Relaxed surfaces of GdSc2N3 (P-3m1)

Miller indices refer to the conventional cell with roughly a = 3.3 Å, c = 8.1 Å. A slab's termination, or an adsorbate's site, needn't be the most stable one. Unless it was free, the lattice is the bulk crystal's, which may come from another functional.

A (10-12) slab (5 Gd, 15 N and 10 Sc atoms, net moment 35 μB), relaxed in r2SCAN:
30
Lattice="3.294 0 0 0 9.9004 0 0 0 24.8635" pbc="T T F"
Gd 0 6.659 7.642
N 1.647 4.848 7.755
N 1.647 1.631 7.925
Sc 0 3.216 7.88
N 1.647 8.389 7.882
Sc 0 0.057 7.966
N 0 3.204 10.036
N 0 0.004 10.125
Sc 1.647 1.612 10.105
Gd 1.647 5.01 10.068
N 0 6.743 10.076
Sc 1.647 8.294 10.107
N 1.647 1.547 12.37
Gd 0 3.325 12.432
N 1.647 8.275 12.432
Sc 0 9.857 12.384
N 1.647 5.102 12.494
Sc 0 6.693 12.479
N 0 6.645 14.739
Gd 1.647 1.64 14.795
N 0 3.445 14.828
Sc 1.647 5.038 14.758
Sc 1.647 8.256 14.757
N 0 9.807 14.788
N 1.647 5.019 16.939
Sc 0 6.593 16.898
Sc 0 3.434 16.984
N 1.647 8.162 16.981
N 1.647 1.802 17.109
Gd 0 9.891 17.221

A (10-11) slab (8 Gd, 24 N and 16 Sc atoms, net moment 56 μB), relaxed in r2SCAN:
48
Lattice="6.5879 0 0 1.647 8.5794 0 0 0 26.1414" pbc="T T F"
Gd 1.645 7.971 7.413
N 3.143 6.6 8.147
N 6.733 6.598 8.144
Sc 4.948 5.337 8.66
Sc 1.641 5.184 8.761
N 3.303 3.707 9.197
N 6.567 3.732 9.228
N 6.59 0.635 9.416
Sc 1.672 2.285 9.644
Sc 4.916 2.334 9.621
N 3.291 0.83 10.094
Gd 3.321 7.678 10.211
Gd 6.557 7.698 10.216
N 4.93 5.929 10.715
N 1.657 5.877 10.84
Sc 3.285 4.428 11.28
Sc 6.595 4.393 11.279
N 1.616 2.822 11.728
N 4.962 2.851 11.759
Sc 3.281 1.311 12.181
Sc 6.602 1.33 12.333
N 6.628 8.395 12.619
N 3.257 8.412 12.655
Gd 1.641 6.682 13.061
Gd 4.947 6.682 13.081
N 3.331 4.953 13.487
N 6.548 4.97 13.523
Sc 4.927 3.455 13.809
Sc 1.66 3.474 13.961
N 6.566 1.934 14.382
N 3.325 1.963 14.413
Sc 1.656 0.358 14.861
Sc 4.934 0.392 14.863
N 4.931 7.487 15.301
N 1.658 7.436 15.426
Gd 3.267 5.687 15.931
Gd 6.619 5.667 15.926
N 1.65 3.955 16.048
Sc 3.269 2.5 16.497
Sc 6.613 2.451 16.52
N 4.939 4.15 16.725
N 1.638 1.079 16.945
N 4.962 1.053 16.913
Sc 4.947 8.181 17.381
Sc 1.639 8.028 17.481
N 3.445 6.765 17.995
N 6.443 6.766 17.998
Gd 4.943 5.394 18.728

A (10-13) slab (12 Gd, 36 N and 24 Sc atoms, net moment 84 μB), relaxed in r2SCAN:
72
Lattice="6.5879 0 0 1.647 11.7774 0 0 0 27.1389" pbc="T T F"
Gd 6.585 0.569 7.574
N 1.519 1.932 8.201
N 5.07 1.938 8.193
Sc 3.298 3.183 8.494
Sc 6.59 3.414 8.607
N 1.658 4.893 8.844
N 4.927 4.888 8.85
Sc 3.293 6.322 9.096
Sc 6.587 6.404 9.114
N 1.629 8.017 9.312
N 4.952 8.009 9.293
Gd 3.311 9.703 9.553
Gd 6.563 9.719 9.558
N 1.647 11.483 9.675
N 4.938 11.393 10.141
Sc 1.687 1.172 10.244
Sc 4.903 1.173 10.261
N 3.292 2.734 10.609
N 6.593 2.809 10.705
Sc 1.657 4.342 10.962
Sc 4.933 4.35 10.957
N 3.299 5.921 11.223
N 6.579 5.942 11.215
Gd 1.649 7.685 11.616
Gd 4.932 7.679 11.621
N 3.272 9.399 11.896
N 6.602 9.4 11.949
Sc 4.945 10.934 12.239
Sc 1.637 10.902 12.367
N 1.627 0.696 12.621
N 4.967 0.711 12.558
Sc 3.309 2.258 12.842
Sc 6.58 2.254 12.799
N 1.668 3.835 13.148
N 4.923 3.816 13.161
Gd 3.291 5.559 13.574
Gd 6.591 5.558 13.565
N 1.626 7.283 13.991
N 4.959 7.301 13.978
Sc 3.302 8.864 14.34
Sc 6.573 8.859 14.297
N 1.667 10.422 14.518
N 4.915 10.407 14.58
Sc 1.657 0.216 14.772
Sc 4.937 0.183 14.9
N 3.28 1.717 15.19
N 6.61 1.718 15.243
Gd 1.645 3.432 15.523
Gd 4.95 3.439 15.518
N 3.303 5.175 15.924
N 6.583 5.196 15.915
Sc 1.637 6.775 16.177
Sc 4.949 6.767 16.182
N 3.289 8.309 16.434
N 6.59 8.383 16.53
Sc 1.607 9.945 16.895
Sc 4.979 9.945 16.878
N 6.591 11.502 16.998
N 3.294 11.412 17.464
Gd 3.319 1.399 17.58
Gd 6.57 1.414 17.586
N 1.665 3.101 17.827
N 4.93 3.108 17.846
Sc 3.295 4.714 18.025
Sc 6.589 4.795 18.043
N 1.636 6.225 18.295
N 4.955 6.23 18.289
Sc 3.292 7.703 18.532
Sc 6.584 7.935 18.645
N 1.775 9.186 18.937
N 4.811 9.18 18.946
Gd 3.297 10.548 19.565
